Relaxed point defects in Sr2ZrO4 (Pbam)

Each is one defect in a periodic cell, named by the atoms that it adds and removes. Nearby atoms may have rearranged, and its site needn't be the most stable one. Unless it was free, the lattice is the bulk crystal's, which may come from another functional.

O in place of one Sr atom (O49Sr23Zr12, charge -1, atomic moments summing to 0.9 μB), loosely relaxed in r2SCAN:
84
Lattice="6.0523 0 10.1419 -6.0523 0 10.1419 6.0523 -10.2508 0" pbc="T T T"
O 0.844 -1.982 1.702
Zr 0.035 -0.038 1.664
O 5.183 -8.497 1.763
Zr 2.895 -5.094 1.884
O 7.388 -9.819 3.364
Sr 3.416 -8.433 3.415
O 4.263 -5.603 3.443
O 1.667 -4.656 3.424
Sr 2.635 -1.82 3.388
O -1.258 -0.555 3.42
O 5.263 -8.355 5.027
O 2.186 -7.023 5.138
O 3.8 -3.219 5.054
O 0.826 -1.916 5.086
Zr 0.015 -0.007 5.052
Zr 3.042 -5.149 5.188
Sr 6.436 -6.995 6.683
O 4.365 -5.566 6.734
Sr 5.626 -3.25 6.737
O 7.359 -9.78 6.753
Sr 3.437 -8.433 6.757
O 1.743 -4.619 6.817
Sr -0.399 -3.296 6.756
Sr 2.624 -1.845 6.777
O -1.284 -0.482 6.758
Sr 0.381 -6.95 7.029
O 5.258 -8.358 8.444
O 2.362 -7.009 8.398
O 8.295 -7.025 8.424
O 3.887 -3.2 8.445
Zr 3.034 -5.115 8.511
O -2.191 -3.279 8.458
O 0.811 -1.91 8.455
Zr 0.008 0.001 8.457
O -1.197 -5.776 9.451
O 1.352 -9.942 10.138
O 7.368 -9.743 10.139
Sr 3.273 -8.353 10.141
Sr 9.639 -8.373 10.14
Sr 6.486 -7.039 10.14
O 4.392 -5.593 10.14
O 7.935 -4.711 10.14
O 1.884 -4.48 10.141
Sr -0.306 -3.313 10.14
Sr 5.696 -3.331 10.14
Sr -3.384 -1.886 10.139
Sr 2.665 -1.843 10.14
O -1.265 -0.496 10.141
O 4.796 -0.526 10.14
O -1.197 -5.77 10.823
Zr 6.06 -10.25 11.824
O 5.258 -8.357 11.836
Zr 3.034 -5.115 11.77
O -2.193 -3.276 11.824
O 3.887 -3.2 11.836
O 0.812 -1.91 11.826
O 2.362 -7.009 11.885
O 8.295 -7.023 11.856
Sr 0.381 -6.948 13.251
O 7.36 -9.781 13.525
Sr 3.437 -8.433 13.523
O 4.365 -5.566 13.544
O 1.743 -4.618 13.464
Sr -0.4 -3.296 13.524
Sr 5.625 -3.249 13.543
Sr 2.624 -1.845 13.504
O -1.284 -0.482 13.524
Sr 6.435 -6.996 13.598
O 2.186 -7.023 15.141
Zr 3.042 -5.15 15.092
O 3.8 -3.22 15.226
O 0.826 -1.916 15.194
Zr 0.016 -0.007 15.228
O 5.263 -8.356 15.253
O 4.265 -5.605 16.835
O 7.387 -9.819 16.915
Sr 3.416 -8.434 16.865
O 1.669 -4.657 16.859
Sr 2.635 -1.821 16.892
O -1.257 -0.556 16.861
Zr 2.898 -5.098 18.396
O 5.181 -8.498 18.515
O 0.844 -1.982 18.578
Zr 0.034 -0.039 18.615

O in place of one Sr atom (O49Sr23Zr12, charge -3, atomic moments summing to 0.9 μB), loosely relaxed in r2SCAN:
84
Lattice="6.0523 0 10.1419 -6.0523 0 10.1419 6.0523 -10.2508 0" pbc="T T T"
Zr 2.915 -5.107 1.731
O 0.817 -1.972 1.732
Zr 0.019 -0.047 1.687
O 5.194 -8.498 1.821
O 7.391 -9.843 3.388
Sr 3.394 -8.435 3.421
O 4.308 -5.589 3.44
Sr 2.616 -1.859 3.411
O -1.278 -0.552 3.445
O 1.685 -4.656 3.465
O 5.272 -8.356 5.055
O 2.213 -7.036 5.133
Zr 3.059 -5.147 5.114
O 3.833 -3.212 5.074
O 0.807 -1.926 5.113
Zr 0.003 -0.016 5.077
Sr 6.481 -6.949 6.734
O 4.391 -5.569 6.734
O 7.362 -9.821 6.777
Sr 3.459 -8.426 6.759
O 1.803 -4.593 6.794
Sr -0.399 -3.359 6.795
Sr 5.673 -3.309 6.753
Sr 2.616 -1.896 6.787
O -1.303 -0.468 6.774
Sr 0.401 -6.993 7.017
O 5.275 -8.356 8.447
O 2.391 -7.021 8.39
O 8.344 -7.03 8.428
O 3.895 -3.201 8.445
O -0.692 -5.359 8.494
Zr 3.025 -5.109 8.487
O -2.295 -3.193 8.459
O 0.772 -1.94 8.48
Zr -0.005 -0.015 8.485
O 7.356 -9.773 10.149
Sr 3.288 -8.34 10.147
Sr 6.504 -7.026 10.147
O 4.387 -5.604 10.149
O 1.916 -4.466 10.146
Sr 2.627 -1.865 10.149
O 1.331 -9.927 10.152
Sr 9.717 -8.216 10.184
O 7.754 -4.681 10.208
Sr -0.354 -3.504 10.159
Sr 5.678 -3.323 10.155
Sr -3.409 -1.884 10.157
O 4.785 -0.521 10.168
O -1.314 -0.443 10.153
O -1.85 -5.685 10.373
Zr 3.057 -5.129 11.797
O 0.788 -1.915 11.821
Zr -0.004 -0.001 11.819
O 5.255 -8.35 11.856
O 2.339 -7.02 11.885
O 8.224 -7.047 11.927
O -2.233 -3.224 11.86
O 3.877 -3.192 11.854
Sr 0.374 -6.949 13.297
O 1.7 -4.62 13.442
O 7.36 -9.824 13.538
Sr 3.43 -8.417 13.528
O 4.34 -5.553 13.508
Sr -0.425 -3.285 13.512
Sr 2.615 -1.862 13.508
O -1.299 -0.489 13.527
Sr 6.418 -6.948 13.622
Sr 5.629 -3.283 13.569
O 2.147 -7.036 15.125
O 5.252 -8.389 15.235
Zr 2.955 -5.116 15.163
O 3.8 -3.207 15.219
O 0.813 -1.938 15.197
Zr 0 -0.028 15.239
O 4.284 -5.683 16.641
O 7.379 -9.834 16.925
Sr 3.4 -8.44 16.851
O 1.749 -4.677 16.865
Sr 2.622 -1.872 16.908
O -1.281 -0.567 16.861
O 5.154 -8.519 18.493
Zr 3.261 -5.205 18.582
O 0.802 -1.967 18.588
Zr 0.008 -0.05 18.625

O in place of one Zr atom (O49Sr24Zr11, charge -2, atomic moments summing to 1.7 μB), loosely relaxed in r2SCAN:
84
Lattice="6.0523 0 10.1419 -6.0523 0 10.1419 6.0523 -10.2508 0" pbc="T T T"
O 5.073 -9.705 1.699
O 5.259 -8.338 1.69
Zr 3.02 -5.118 1.69
O 0.912 -2.084 1.691
Sr 3.429 -8.529 3.44
O 4.354 -5.576 3.363
O 1.709 -4.685 3.376
Sr 2.621 -1.714 3.446
O 7.6 -9.741 3.884
O -1.567 -0.514 3.985
Zr 6.085 -10.241 5.102
O 5.271 -8.289 5.123
O 2.256 -7.043 5.059
Zr 3.03 -5.129 5.064
O 3.809 -3.217 5.057
O 0.804 -1.952 5.144
Sr 0.405 -6.964 6.721
O 1.725 -4.675 6.747
Sr 5.655 -3.274 6.719
Sr 3.426 -8.464 6.793
Sr 6.457 -6.965 6.801
O 4.334 -5.572 6.75
Sr -0.398 -3.273 6.804
Sr 2.64 -1.787 6.803
O 7.366 -9.776 6.933
O -1.323 -0.468 6.962
O 2.234 -7.009 8.417
Zr 3.028 -5.123 8.43
O 3.818 -3.241 8.419
Zr 6.047 -10.246 8.482
O 5.268 -8.303 8.488
O 8.308 -7.043 8.462
O -2.244 -3.217 8.467
O 0.79 -1.932 8.494
O 4.481 -0.512 9.535
O 1.542 -9.74 9.641
Sr 9.482 -8.53 10.083
Sr 3.468 -8.383 10.135
Sr 0.458 -7.012 10.081
O 4.327 -5.579 10.143
O 1.725 -4.666 10.141
O 7.761 -4.686 10.148
Sr 5.624 -3.236 10.086
Sr 2.589 -1.854 10.14
Sr -3.434 -1.713 10.078
O 7.356 -9.78 10.195
Sr 6.493 -6.962 10.16
O -1.698 -5.577 10.159
Sr -0.432 -3.283 10.163
O -1.305 -0.452 10.195
Zr 6.051 -10.243 11.832
O 5.281 -8.308 11.832
O 8.339 -7.055 11.832
O 2.218 -7.03 11.832
Zr 3.029 -5.121 11.832
O -2.28 -3.19 11.832
O 3.839 -3.211 11.833
O 0.772 -1.925 11.832
O 7.357 -9.781 13.467
Sr 3.47 -8.382 13.529
Sr 6.493 -6.96 13.505
O 4.327 -5.579 13.521
O 1.724 -4.665 13.524
Sr -0.432 -3.282 13.502
Sr 2.589 -1.853 13.525
O -1.303 -0.453 13.47
Sr 0.457 -7.009 13.582
Sr 5.623 -3.234 13.58
Zr 6.048 -10.246 15.182
O 5.269 -8.303 15.176
O 2.233 -7.008 15.247
Zr 3.029 -5.122 15.234
O 3.817 -3.239 15.246
O 0.791 -1.932 15.171
O 7.368 -9.776 16.729
O -1.322 -0.468 16.704
Sr 3.425 -8.465 16.87
O 4.334 -5.571 16.912
O 1.725 -4.676 16.919
Sr 2.639 -1.787 16.863
O 5.269 -8.288 18.539
O 0.802 -1.952 18.522
Zr 6.082 -10.242 18.562
Zr 3.031 -5.129 18.601

O in place of one Zr atom (O49Sr24Zr11, charge -4), loosely relaxed in r2SCAN:
84
Lattice="6.0523 0 10.1419 -6.0523 0 10.1419 6.0523 -10.2508 0" pbc="T T T"
O 5.394 -8.738 1.688
O 4.868 -7.32 1.691
Zr 3.075 -5.184 1.689
O 0.929 -2.224 1.691
Sr 3.505 -8.541 3.382
O 1.727 -4.748 3.414
Sr 2.55 -1.774 3.369
O 4.351 -5.492 3.471
O 7.629 -9.777 3.938
O -1.578 -0.516 3.965
O 5.276 -8.32 5.143
O 2.277 -7.075 5.071
Zr 3.033 -5.136 5.056
O 3.788 -3.207 5.089
O 0.792 -1.981 5.147
Zr 0.009 -0.032 5.087
Sr 0.423 -6.989 6.734
Sr 5.646 -3.306 6.74
Sr 3.428 -8.491 6.784
Sr 6.474 -6.987 6.788
O 4.354 -5.589 6.777
O 1.708 -4.705 6.786
Sr -0.406 -3.306 6.782
Sr 2.645 -1.799 6.789
O 7.378 -9.809 6.945
O -1.301 -0.487 6.95
O 2.268 -7.044 8.41
Zr 3.036 -5.148 8.438
O 3.813 -3.262 8.422
O -2.264 -3.206 8.433
O 5.281 -8.341 8.48
O 8.329 -7.075 8.45
O 0.797 -1.961 8.483
Zr 0.014 -0.027 8.483
O 1.572 -9.777 9.584
O 4.471 -0.517 9.556
O -1.7 -5.492 10.049
Sr 9.556 -8.541 10.142
Sr 3.485 -8.426 10.127
Sr 0.466 -7.134 10.118
Sr 6.5 -6.982 10.142
O 7.78 -4.747 10.11
Sr -0.439 -3.306 10.139
Sr 2.606 -1.901 10.131
O 7.379 -9.813 10.198
O 4.34 -5.612 10.15
O 1.732 -4.707 10.151
Sr 5.676 -3.232 10.154
Sr -3.503 -1.774 10.152
O -1.291 -0.489 10.2
O 5.29 -8.347 11.831
O 2.269 -7.085 11.832
O 8.223 -7.038 11.832
Zr 3.037 -5.157 11.832
O -2.209 -3.272 11.832
O 3.814 -3.245 11.833
O 0.783 -1.958 11.833
Zr 0.018 -0.023 11.832
O 7.379 -9.813 13.465
Sr 3.487 -8.425 13.536
Sr 0.466 -7.133 13.546
Sr 6.5 -6.984 13.522
O 4.34 -5.613 13.512
O 1.733 -4.708 13.515
Sr -0.439 -3.307 13.524
Sr 5.676 -3.234 13.511
Sr 2.608 -1.9 13.534
O -1.289 -0.489 13.466
O 5.281 -8.341 15.185
Zr 3.036 -5.147 15.226
O 3.814 -3.262 15.243
O 0.797 -1.961 15.181
Zr 0.015 -0.026 15.183
O 2.268 -7.043 15.254
O 7.379 -9.808 16.718
O -1.301 -0.488 16.715
Sr 3.427 -8.491 16.879
O 4.355 -5.59 16.886
O 1.709 -4.704 16.879
Sr 2.646 -1.798 16.875
O 5.273 -8.32 18.52
O 0.79 -1.98 18.518
Zr 3.033 -5.135 18.608
Zr 0.007 -0.031 18.576

O in place of one Zr atom (O49Sr24Zr11, charge -1, atomic moments summing to 0.8 μB), loosely relaxed in r2SCAN:
84
Lattice="6.0523 0 10.1419 -6.0523 0 10.1419 6.0523 -10.2508 0" pbc="T T T"
O 4.888 -9.97 1.726
O 5.265 -8.623 1.714
Zr 3.017 -5.108 1.69
O 0.963 -2.155 1.69
Sr 3.401 -8.468 3.436
O 4.347 -5.608 3.36
O 1.712 -4.68 3.376
Sr 2.645 -1.711 3.444
O -1.431 -0.467 3.684
O 7.625 -9.714 3.882
Zr 6.142 -10.21 5.1
O 5.257 -8.307 5.108
O 2.241 -7.028 5.074
Zr 3.03 -5.118 5.069
O 3.811 -3.209 5.052
O 0.784 -1.93 5.11
Sr 0.391 -6.939 6.735
O 1.722 -4.646 6.742
Sr 5.64 -3.26 6.73
Sr 3.416 -8.45 6.798
Sr 6.444 -6.938 6.791
O 4.323 -5.561 6.759
Sr -0.413 -3.258 6.789
Sr 2.62 -1.811 6.786
O 7.362 -9.782 6.894
O -1.315 -0.466 6.88
O 2.212 -6.992 8.428
Zr 3.01 -5.107 8.438
O 3.804 -3.209 8.437
O 5.272 -8.309 8.469
O 8.298 -7.032 8.45
O -2.239 -3.21 8.471
O 0.783 -1.925 8.485
Zr -0.014 0.001 8.471
O 1.562 -9.716 9.645
O 4.601 -0.48 9.799
Sr 9.463 -8.486 10.095
Sr 3.491 -8.355 10.137
Sr 0.455 -7.057 10.11
O 4.319 -5.579 10.134
O 1.72 -4.664 10.149
O 7.765 -4.681 10.148
Sr 5.621 -3.256 10.093
Sr 2.588 -1.833 10.148
Sr -3.41 -1.711 10.076
O 7.359 -9.78 10.167
Sr 6.486 -6.948 10.152
O -1.703 -5.609 10.163
Sr -0.423 -3.301 10.159
O -1.293 -0.437 10.184
Zr 6.063 -10.235 11.833
O 5.3 -8.303 11.831
O 8.336 -7.052 11.832
O 2.214 -7.032 11.833
Zr 3.018 -5.113 11.831
O -2.268 -3.19 11.832
O 3.833 -3.211 11.832
O 0.776 -1.918 11.832
O 7.363 -9.781 13.491
Sr 3.495 -8.351 13.527
Sr 6.483 -6.944 13.512
O 4.319 -5.578 13.53
O 1.72 -4.661 13.516
Sr -0.424 -3.299 13.504
Sr 2.586 -1.831 13.51
O -1.291 -0.436 13.479
Sr 0.456 -7.045 13.558
Sr 5.625 -3.262 13.567
Zr 6.042 -10.248 15.196
O 5.274 -8.307 15.194
O 2.214 -6.988 15.238
Zr 3.011 -5.104 15.227
O 3.804 -3.201 15.221
O 0.786 -1.926 15.177
O 7.364 -9.784 16.765
O -1.316 -0.467 16.775
Sr 3.419 -8.45 16.867
O 4.324 -5.557 16.902
O 1.723 -4.647 16.924
Sr 2.617 -1.811 16.881
Zr 6.123 -10.221 18.574
O 5.255 -8.306 18.556
Zr 3.032 -5.12 18.597
O 0.787 -1.936 18.551

O in place of one Zr atom (O49Sr24Zr11, charge -3, atomic moments summing to 0.9 μB), loosely relaxed in r2SCAN:
84
Lattice="6.0523 0 10.1419 -6.0523 0 10.1419 6.0523 -10.2508 0" pbc="T T T"
O 4.991 -9.672 1.696
O 5.255 -8.29 1.689
Zr 2.988 -5.089 1.691
O 0.952 -2.242 1.691
Sr 3.433 -8.502 3.44
O 4.355 -5.595 3.38
O 1.726 -4.733 3.418
Sr 2.548 -1.729 3.374
O 7.58 -9.72 3.889
O -1.593 -0.473 4.006
Zr 6.077 -10.228 5.103
O 5.275 -8.268 5.133
O 2.263 -7.054 5.079
Zr 3.049 -5.136 5.059
O 3.805 -3.219 5.058
O 0.793 -1.935 5.143
Sr 0.418 -6.961 6.722
Sr 5.65 -3.272 6.743
Sr 3.432 -8.473 6.797
Sr 6.471 -6.961 6.8
O 4.354 -5.572 6.768
O 1.73 -4.673 6.758
Sr -0.402 -3.271 6.78
Sr 2.639 -1.785 6.78
O 7.362 -9.772 6.932
O -1.321 -0.467 6.966
O 8.316 -7.055 8.443
O 2.249 -7.012 8.416
Zr 3.042 -5.118 8.433
O 3.809 -3.234 8.422
O 5.271 -8.306 8.488
O -2.248 -3.22 8.465
O 0.791 -1.933 8.484
Zr -0.003 -0.001 8.482
O 4.452 -0.47 9.511
O 1.52 -9.718 9.637
Sr 9.485 -8.503 10.083
Sr 3.467 -8.391 10.135
Sr 0.465 -7.011 10.082
O -1.697 -5.595 10.14
O 1.725 -4.672 10.14
O 7.778 -4.734 10.107
Sr -0.434 -3.291 10.149
Sr 2.596 -1.85 10.134
Sr -3.507 -1.728 10.149
O 7.347 -9.771 10.192
Sr 6.494 -6.968 10.154
O 4.331 -5.592 10.155
Sr 5.666 -3.197 10.152
O -1.306 -0.456 10.2
O 5.282 -8.31 11.832
O 2.22 -7.04 11.832
O 8.331 -7.046 11.833
Zr 3.036 -5.124 11.832
O -2.205 -3.237 11.832
O 3.798 -3.211 11.833
O 0.775 -1.926 11.832
Zr -0.002 0 11.833
O 7.35 -9.773 13.471
Sr 3.468 -8.39 13.528
Sr 6.494 -6.966 13.51
O 4.331 -5.591 13.509
O 1.725 -4.672 13.526
Sr -0.434 -3.29 13.514
Sr 5.666 -3.192 13.513
Sr 2.597 -1.848 13.531
O -1.304 -0.456 13.465
Sr 0.466 -7.009 13.581
O 5.271 -8.306 15.175
O 2.248 -7.011 15.247
Zr 3.041 -5.117 15.232
O 3.808 -3.233 15.243
O 0.791 -1.933 15.181
Zr -0.002 -0.001 15.183
O 7.363 -9.772 16.732
O -1.321 -0.466 16.698
Sr 3.432 -8.472 16.866
O 4.354 -5.571 16.895
O 1.73 -4.673 16.908
Sr 2.637 -1.786 16.886
O 5.273 -8.267 18.53
O 0.789 -1.935 18.524
Zr 6.071 -10.228 18.562
Zr 3.048 -5.137 18.606

Sr in place of one O atom (O47Sr25Zr12, charge +2), loosely relaxed in r2SCAN:
84
Lattice="6.0523 0 10.1419 -6.0523 0 10.1419 6.0523 -10.2508 0" pbc="T T T"
O 5.322 -8.477 1.67
Zr 2.972 -5.099 1.717
O 0.764 -2.024 1.776
Zr -0.196 -0.27 1.977
O 7.247 -9.824 3.446
Sr 3.415 -8.398 3.407
O 4.326 -5.628 3.355
O 1.712 -4.722 3.425
Sr 2.634 -1.8 3.391
O -1.419 -0.54 3.532
O 3.82 -3.281 5.038
O 5.207 -8.374 5.108
O 2.228 -7.08 5.116
Zr 3.018 -5.169 5.061
O 0.763 -1.932 5.084
Zr -0.004 -0.013 5.205
Sr 6.458 -6.984 6.732
Sr 5.672 -3.408 6.67
Sr 2.587 -1.931 6.716
O 7.382 -9.788 6.758
Sr 3.396 -8.471 6.825
Sr 0.388 -7.046 6.761
O 4.317 -5.64 6.791
O 1.745 -4.667 6.788
Sr -0.415 -3.31 6.784
O -1.283 -0.456 6.838
O 5.347 -8.314 8.425
O 8.306 -7.034 8.438
Zr 3.092 -5.078 8.413
O -2.255 -3.205 8.428
O 3.895 -3.204 8.404
O 0.842 -1.889 8.436
Zr 6.132 -10.233 8.476
O 2.099 -6.97 8.604
O 7.446 -9.773 10.142
Sr 0.967 -8.588 10.139
Sr 9.545 -8.374 10.141
Sr 3.775 -8.206 10.142
Sr 6.581 -6.914 10.142
Sr 0.323 -6.005 10.148
O 4.343 -5.619 10.141
O -1.882 -5.534 10.14
O 7.727 -4.653 10.142
O 1.866 -4.349 10.142
Sr 5.662 -3.313 10.142
Sr -0.5 -2.953 10.141
Sr -3.481 -1.871 10.142
Sr 2.664 -1.883 10.142
O -1.17 -0.506 10.141
O 4.987 -0.507 10.142
O 2.101 -6.97 11.681
Zr 6.132 -10.233 11.807
O 8.307 -7.034 11.844
O 0.841 -1.888 11.847
O 5.347 -8.314 11.857
Zr 3.093 -5.078 11.871
O -2.255 -3.206 11.856
O 3.896 -3.204 11.879
O -1.284 -0.455 13.447
O 7.382 -9.788 13.524
Sr 3.396 -8.473 13.459
Sr 0.39 -7.048 13.524
O 4.317 -5.639 13.491
O 1.746 -4.668 13.495
Sr -0.414 -3.31 13.499
Sr 6.458 -6.984 13.551
Sr 5.673 -3.407 13.613
Sr 2.588 -1.931 13.566
Zr -0.003 -0.012 15.078
O 5.208 -8.373 15.176
O 2.228 -7.079 15.167
Zr 3.018 -5.168 15.222
O 3.82 -3.28 15.245
O 0.764 -1.931 15.199
O 7.247 -9.824 16.838
O -1.419 -0.541 16.752
Sr 3.414 -8.399 16.875
O 4.326 -5.627 16.927
O 1.712 -4.722 16.859
Sr 2.634 -1.801 16.893
Zr -0.197 -0.271 18.307
O 0.763 -2.024 18.508
O 5.319 -8.479 18.611
Zr 2.973 -5.099 18.566

Sr in place of one O atom (O47Sr25Zr12, charge +4), loosely relaxed in r2SCAN:
84
Lattice="6.0523 0 10.1419 -6.0523 0 10.1419 6.0523 -10.2508 0" pbc="T T T"
O 5.476 -8.48 1.528
Zr 3.026 -5.106 1.731
O 0.831 -1.815 1.662
Zr -0.341 -0.236 2.049
O 7.21 -9.815 3.337
Sr 3.387 -8.363 3.419
O 4.328 -5.642 3.371
O 1.729 -4.688 3.403
Sr 2.626 -1.809 3.416
O -1.532 -0.509 3.556
O 0.732 -1.904 5.048
O 5.232 -8.354 5.073
O 2.223 -7.073 5.11
Zr 3.026 -5.161 5.07
O 3.824 -3.278 5.07
Zr 6.043 -10.237 5.239
Sr 6.46 -6.942 6.727
Sr 5.664 -3.394 6.71
Sr 2.526 -1.955 6.728
O 7.36 -9.8 6.764
Sr 3.437 -8.416 6.788
Sr 0.411 -7.058 6.784
O 4.298 -5.635 6.8
O 1.728 -4.695 6.805
Sr -0.418 -3.328 6.76
O -1.315 -0.422 6.82
O 5.393 -8.284 8.392
Zr 3.046 -5.084 8.422
O -2.225 -3.204 8.407
O 3.871 -3.212 8.425
Zr 6.079 -10.226 8.487
O 8.358 -7.036 8.454
O 0.779 -1.886 8.459
O 2.164 -7.11 8.623
O 7.382 -9.795 10.142
Sr 1.22 -9.025 10.137
Sr 9.544 -8.425 10.142
Sr 3.918 -7.978 10.142
Sr 6.654 -6.874 10.141
Sr 0.306 -6.359 10.143
O 4.355 -5.572 10.141
O -1.797 -5.482 10.141
O 7.777 -4.6 10.142
O 1.777 -4.497 10.142
Sr 5.657 -3.274 10.142
Sr -0.427 -3.136 10.142
Sr -3.382 -2.04 10.142
Sr 2.613 -1.865 10.142
O 4.915 -0.494 10.142
O -1.385 -0.34 10.143
O 2.166 -7.108 11.66
Zr 6.079 -10.225 11.797
O 8.358 -7.036 11.828
O 0.779 -1.886 11.825
O 5.393 -8.284 11.892
Zr 3.046 -5.083 11.862
O -2.225 -3.204 11.877
O 3.871 -3.212 11.859
O 7.36 -9.8 13.519
Sr 3.436 -8.417 13.495
Sr 0.411 -7.059 13.499
O 4.299 -5.635 13.482
O 1.729 -4.695 13.48
Sr -0.417 -3.328 13.523
O -1.315 -0.422 13.465
Sr 6.46 -6.942 13.556
Sr 5.664 -3.394 13.573
Sr 2.527 -1.954 13.554
Zr 6.044 -10.236 15.044
O 5.232 -8.354 15.21
O 2.223 -7.072 15.173
Zr 3.027 -5.16 15.214
O 3.824 -3.277 15.213
O 0.732 -1.903 15.236
O -1.534 -0.51 16.727
O 7.209 -9.816 16.947
Sr 3.387 -8.363 16.864
O 4.329 -5.642 16.911
O 1.729 -4.688 16.882
Sr 2.626 -1.809 16.867
Zr -0.344 -0.237 18.234
Zr 3.026 -5.106 18.552
O 0.83 -1.815 18.622
O 5.473 -8.481 18.751

Sr in place of one O atom (O47Sr25Zr12, charge -2, atomic moments summing to 0.9 μB), loosely relaxed in r2SCAN:
84
Lattice="6.0523 0 10.1419 -6.0523 0 10.1419 6.0523 -10.2508 0" pbc="T T T"
Zr 6.094 -10.228 1.691
O 5.303 -8.309 1.691
Zr 3.041 -5.081 1.69
O 0.793 -1.926 1.692
O 4.38 -5.522 3.326
O -1.268 -0.496 3.279
O 7.35 -9.781 3.4
Sr 3.429 -8.455 3.364
O 1.777 -4.605 3.384
Sr 2.553 -1.798 3.397
O 2.262 -7.041 5.041
Zr 3.053 -5.126 5.02
O 5.243 -8.327 5.053
O 3.759 -3.16 5.106
O 0.752 -1.9 5.088
Zr -0.112 -0.022 5.091
O 7.306 -9.706 6.631
O 4.338 -5.556 6.648
O 1.704 -4.678 6.589
Sr 3.414 -8.453 6.716
Sr 0.384 -6.932 6.742
Sr 5.671 -3.302 6.723
Sr 2.643 -1.726 6.747
Sr 6.436 -6.932 6.781
Sr -0.38 -3.305 6.798
O -1.256 -0.466 6.861
Zr 2.938 -5.093 8.315
Zr 6.179 -10.161 8.413
O 5.276 -8.316 8.436
O 2.24 -7.053 8.375
O -2.294 -3.16 8.416
O 3.815 -3.196 8.412
O 0.812 -1.835 8.427
O 8.315 -7.042 8.479
O 1.339 -4.628 9.51
O 4.396 -5.641 9.803
Sr 3.395 -8.454 10.034
Sr -0.585 -3.078 10.009
Sr 2.678 -1.704 10.028
O 1.294 -9.782 10.128
Sr 0.407 -7.002 10.06
Sr 6.531 -6.967 10.147
O 7.828 -4.606 10.138
Sr 5.673 -3.314 10.096
Sr -3.503 -1.797 10.125
O -1.316 -0.455 10.137
Sr 9.481 -8.455 10.159
O -1.673 -5.522 10.194
O 7.279 -9.694 10.284
O 4.778 -0.498 10.261
Zr 5.939 -10.124 11.832
O 5.07 -8.205 11.829
O 8.349 -7.009 11.83
O 2.331 -6.939 11.832
Zr 4.021 -5.59 11.832
Sr 1.478 -4.45 11.832
O 3.817 -3.544 11.834
O -2.266 -3.134 11.831
O 7.28 -9.685 13.365
Sr 6.531 -6.969 13.514
O -1.313 -0.457 13.515
Sr 3.399 -8.454 13.628
Sr 0.408 -7.001 13.604
Sr 5.675 -3.315 13.57
Sr 2.681 -1.709 13.635
Sr -0.584 -3.074 13.653
O 4.395 -5.642 13.861
O 1.34 -4.627 14.153
O 5.28 -8.317 15.225
O 0.814 -1.836 15.233
Zr 6.198 -10.156 15.252
O 2.239 -7.054 15.289
Zr 2.938 -5.094 15.349
O 3.815 -3.195 15.253
O -1.25 -0.469 16.793
Sr 3.418 -8.452 16.946
Sr 2.638 -1.728 16.918
O 7.301 -9.702 17.044
O 4.337 -5.557 17.013
O 1.703 -4.678 17.076
O 5.242 -8.325 18.613
Zr 3.052 -5.127 18.644
O 0.747 -1.9 18.58
Zr -0.128 -0.026 18.573

Sr in place of one O atom (O47Sr25Zr12, charge +3, atomic moments summing to 0.3 μB), loosely relaxed in r2SCAN:
84
Lattice="6.0523 0 10.1419 -6.0523 0 10.1419 6.0523 -10.2508 0" pbc="T T T"
O 5.366 -8.473 1.63
Zr 2.992 -5.093 1.72
O 0.775 -1.95 1.753
Zr -0.275 -0.261 2.033
O 7.232 -9.826 3.373
Sr 3.407 -8.38 3.404
O 4.325 -5.634 3.359
O 1.719 -4.708 3.42
Sr 2.632 -1.806 3.405
O -1.48 -0.533 3.541
O 3.824 -3.282 5.049
O 5.221 -8.369 5.091
O 2.23 -7.08 5.113
Zr 3.022 -5.167 5.064
O 0.749 -1.921 5.067
Zr 0.003 -0.002 5.225
Sr 6.465 -6.972 6.733
Sr 5.668 -3.408 6.687
Sr 2.561 -1.954 6.718
O 7.379 -9.793 6.753
Sr 3.42 -8.444 6.808
Sr 0.399 -7.045 6.769
O 4.309 -5.648 6.797
O 1.736 -4.679 6.793
Sr -0.422 -3.317 6.782
O -1.285 -0.442 6.824
O 5.364 -8.305 8.416
O 8.323 -7.025 8.444
Zr 3.073 -5.087 8.415
O -2.254 -3.191 8.427
O 3.885 -3.215 8.413
O 0.827 -1.886 8.441
Zr 6.126 -10.229 8.486
O 2.119 -7.028 8.612
O 7.44 -9.781 10.141
Sr 1.043 -8.74 10.141
Sr 9.544 -8.381 10.141
Sr 3.829 -8.135 10.141
Sr 6.606 -6.893 10.141
Sr 0.322 -6.136 10.144
O 4.341 -5.617 10.141
O -1.854 -5.514 10.141
O 7.744 -4.621 10.142
O 1.824 -4.399 10.142
Sr 5.657 -3.293 10.142
Sr -0.479 -3.001 10.141
Sr -3.456 -1.904 10.142
Sr 2.655 -1.88 10.142
O -1.199 -0.476 10.142
O 4.99 -0.488 10.142
O 2.119 -7.028 11.671
Zr 6.126 -10.229 11.797
O 8.323 -7.026 11.838
O 0.827 -1.885 11.842
O 5.364 -8.304 11.867
Zr 3.074 -5.087 11.868
O -2.253 -3.192 11.857
O 3.886 -3.215 11.87
O 7.38 -9.792 13.53
Sr 3.42 -8.445 13.475
Sr 0.4 -7.046 13.514
O 4.309 -5.648 13.485
O 1.737 -4.679 13.491
Sr -0.421 -3.317 13.501
O -1.286 -0.441 13.461
Sr 6.465 -6.972 13.55
Sr 5.668 -3.408 13.596
Sr 2.562 -1.954 13.565
Zr 0.004 -0.001 15.058
O 5.221 -8.369 15.192
O 2.231 -7.08 15.169
Zr 3.022 -5.166 15.219
O 3.824 -3.282 15.234
O 0.749 -1.92 15.216
O -1.48 -0.534 16.743
O 7.232 -9.827 16.911
Sr 3.407 -8.38 16.879
O 4.325 -5.634 16.923
O 1.719 -4.708 16.865
Sr 2.632 -1.807 16.879
Zr -0.275 -0.261 18.251
O 0.774 -1.951 18.531
Zr 2.993 -5.093 18.563
O 5.365 -8.473 18.652
